Relaxed point defects in Ti2Ge3Si (C2221)

Each is one defect in a periodic cell, named by the atoms that it adds and removes. Nearby atoms may have rearranged, and its site needn't be the most stable one. Unless it was free, the lattice is the bulk crystal's, which may come from another functional.

One interstitial Ni atom (Ge36NiSi12Ti24), relaxed in r2SCAN with the lattice free:
73
Lattice="0.0173 8.5818 0.0003 7.4747 -4.2756 -0.0035 14.9398 -17.1336 -17.4915" pbc="T T T"
Ge 18.706 -18.567 -17.477
Ge 16.221 -14.268 -17.458
Ge 21.217 -14.27 -17.482
Ti 18.678 -12.849 -17.483
Si 19.93 -17.852 -15.332
Ge 17.445 -16.441 -15.33
Ti 14.95 -15.016 -15.327
Ti 19.94 -15.004 -15.332
Si 17.448 -13.575 -15.323
Ge 14.953 -12.149 -15.322
Ge 19.946 -12.138 -15.325
Ti 17.452 -10.721 -15.331
Si 14.964 -9.29 -15.323
Ge 18.672 -14.269 -13.184
Ti 16.225 -12.85 -13.152
Ge 16.177 -9.992 -13.177
Ge 13.678 -5.716 -13.196
Ti 11.231 -12.862 -13.147
Ge 13.682 -11.427 -13.119
Ge 18.664 -11.429 -13.128
Ti 13.731 -8.57 -13.15
Ge 16.194 -7.126 -13.14
Ge 14.906 -13.51 -11.025
Si 12.447 -12.123 -10.97
Ti 9.983 -10.719 -10.992
Ti 14.962 -10.695 -10.964
Ge 12.463 -9.26 -10.962
Si 9.985 -7.868 -10.965
Si 15.015 -7.902 -11.023
Ti 12.465 -6.399 -10.99
Ge 10 -5.004 -10.97
Ge 13.833 -7.106 -8.946
Ge 8.704 -1.43 -8.896
Ge 13.729 -9.985 -8.756
Ti 11.198 -8.583 -8.782
Ge 8.78 -7.164 -8.81
Ge 11.269 -5.727 -8.751
Ti 8.729 -4.321 -8.794
Ti 13.703 -4.253 -8.794
Ge 11.255 -2.845 -8.807
Ge 12.807 -7.705 -6.802
Si 9.67 -0.932 -6.781
Ti 9.961 -6.389 -6.59
Si 7.501 -5.047 -6.597
Si 12.48 -4.991 -6.588
Ge 9.98 -3.574 -6.583
Ti 12.494 -2.183 -6.587
Ti 7.496 -2.148 -6.613
Ge 7.498 0.732 -6.595
Ni 11.175 -8.582 -5.766
Ge 8.693 -5.706 -4.404
Ti 6.256 -4.305 -4.386
Ge 8.685 -2.866 -4.356
Ge 6.219 -1.435 -4.414
Ti 3.769 -0.02 -4.393
Ti 8.75 -0.008 -4.379
Ge 6.229 1.403 -4.35
Ge 3.655 -2.725 -4.215
Ge 3.79 2.677 -4.243
Si 7.47 -3.568 -2.195
Ti 5.015 -2.122 -2.164
Ge 2.481 -0.681 -2.185
Ge 7.491 -0.709 -2.192
Si 5.013 0.686 -2.19
Ti 2.472 2.141 -2.156
Ti 7.491 2.161 -2.195
Ge 5.001 3.63 -2.175
Si 2.503 4.952 -2.174
Ge 6.27 -2.872 -0.027
Ti 1.23 -0.003 -0.005
Ti 6.228 -0.008 -0.008
Ge 3.789 1.424 -0.043
Ge 1.293 5.711 -0.046
